Relaxed surfaces of EuSbO4 (P21/c)

Miller indices refer to the conventional cell with roughly a = 7.7 Å, b = 5.4 Å, c = 7.6 Å, beta = 99.7°. A slab's termination, or an adsorbate's site, needn't be the most stable one. Unless it was free, the lattice is the bulk crystal's, which may come from another functional.

A (21-1) slab (16 Eu, 64 O and 16 Sb atoms, net moment 84 μB), relaxed in r2SCAN:
96
Lattice="9.3136 0 0 1.9653 11.0397 0 0 0 27.4229" pbc="T T F"
O 6.496 6.453 7.744
O 3.714 3.478 8.032
Sb 7.847 4.64 8.29
O 2.021 6.936 8.278
O 5.655 9.413 8.384
O 10.944 10.029 8.476
O 8.526 8.822 8.569
Sb 6.854 7.996 8.684
Eu 3.288 8.767 8.673
O 8.853 3.014 8.918
O 4.02 2.486 8.985
Eu 1.672 2.57 8.951
O 6.755 0.519 9.355
O 2.097 0.369 9.481
O 8.836 5.972 9.504
Eu 4.534 0.325 9.762
O 6.755 4.337 9.902
Sb 9.621 9.893 9.855
Sb 1.444 6.356 9.981
O 2.063 4.493 10.125
Eu 4.503 4.364 10.309
O 3.579 6.756 10.354
O 6.391 7.559 10.492
O 10.419 8.243 10.679
Eu 7.778 2.124 10.804
O 3.87 9.299 10.904
O 10.762 10.996 11.056
O 0.951 2.069 11.218
O 7.992 9.881 11.178
O 5.514 2.035 11.282
Sb 1.455 0.169 11.353
Eu 7.72 5.864 11.744
Sb 4.733 7.695 11.658
O 3.343 0.675 11.776
O 10.167 5.964 11.861
O 5.435 5.897 12.114
O 3.712 3.649 12.337
O 8.224 3.757 12.401
Eu 1.439 3.822 12.581
O 5.802 8.928 12.782
Sb 4.471 1.88 12.924
O 8.261 7.63 13.116
Sb 7.689 9.504 13.106
O 3.631 7.54 13.226
O 3.107 10.783 13.243
Eu 10.671 7.712 13.29
O 9.628 9.814 13.476
O 5.267 0.285 13.736
O 8.111 1.545 13.687
O 5.715 3.056 13.946
Eu 4.673 5.159 14.133
O 2.923 2.087 14.18
O 2.399 5.33 14.197
Sb 7.654 3.366 14.316
O 7.082 5.241 14.307
Sb 10.873 10.99 14.499
O 9.541 3.942 14.64
Eu 4.591 9.049 14.842
O 7.12 9.113 15.022
O 2.317 9.222 15.086
O 9.908 6.973 15.309
O 0.722 1.156 15.647
O 5.176 6.906 15.562
Eu 7.623 7.006 15.679
Sb 1.297 5.176 15.765
Sb 2.61 1.661 16.07
O 9.83 10.836 16.141
O 7.351 2.99 16.245
O 5.078 10.802 16.205
O 4.581 1.875 16.367
O 2.159 3.571 16.519
Eu 7.566 10.746 16.619
O 4.925 4.628 16.743
O 8.952 5.311 16.931
O 2.451 6.115 17.069
Eu 1.527 8.506 17.114
O 3.967 8.378 17.297
Sb 4.586 6.514 17.442
O 8.588 8.533 17.52
Sb 5.722 2.978 17.568
Eu 8.844 1.505 17.661
O 1.967 1.462 17.942
O 6.508 6.898 17.919
O 6.623 1.312 18.068
O 2.01 10.385 18.438
O 6.491 9.857 18.505
Eu 4.358 10.301 18.472
Eu 2.742 4.103 18.749
Sb 8.489 4.874 18.739
O 4.399 2.841 18.947
O 6.817 4.049 18.854
O 9.688 3.458 19.039
O 4.008 5.934 19.145
Sb 7.496 8.231 19.133
O 2.316 9.392 19.391
O 8.847 6.418 19.679
